Relaxed crystal structures

TiAgAu (Pnma), relaxed in r2SCAN:
{"group": "Pnma", "cell": {"a": 6.274, "b": 3.748, "c": 8.602}, "sites": [["Ti", "4c", 0.125, 0.25, 0.2551], ["Au", "4c", 0.1279, 0.25, 0.59], ["Ag", "4c", 0.1228, 0.25, 0.9199]]}

TiSiAs (Pnma), relaxed in r2SCAN:
{"group": "Pnma", "cell": {"a": 6.243, "b": 3.456, "c": 8.798}, "sites": [["Ti", "4c", 0.2363, 0.25, 0.336], ["As", "4c", 0.1049, 0.25, 0.6412], ["Si", "4c", 0.1217, 0.25, 0.0422]]}
